Relaxed surfaces of Ce2Cu2Zn (C2/m)

Miller indices refer to the conventional cell with roughly a = 8.7 Å, b = 6.9 Å, c = 6.9 Å, beta = 108.5°. A slab's termination, or an adsorbate's site, needn't be the most stable one. Unless it was free, the lattice is the bulk crystal's, which may come from another functional.

A (110) slab (8 Ce, 8 Cu and 4 Zn atoms, net moment 10.3 μB), relaxed in r2SCAN:
20
Lattice="5.5622 0 0 1.671 6.9762 0 0 0 24.601" pbc="T T F"
Ce 6.01 4.968 7.873
Ce 4.203 1.352 8.374
Cu 3.26 4.132 8.399
Zn 3.165 6.682 8.597
Cu 1.511 2.382 9.022
Cu 5.014 3.527 10.159
Zn 5.001 6.196 10.564
Ce 2.205 4.575 11.009
Cu 3.32 1.902 11.141
Ce 0.59 0.872 11.406
Ce 4.79 3.884 13.195
Cu 2.06 2.853 13.46
Ce 3.174 0.181 13.592
Zn 2.05 5.536 14.038
Cu 0.365 1.228 14.442
Cu 3.868 2.374 15.579
Zn 3.885 5.05 16.004
Cu 2.12 0.623 16.202
Ce 1.177 3.404 16.227
Ce 6.603 6.764 16.728
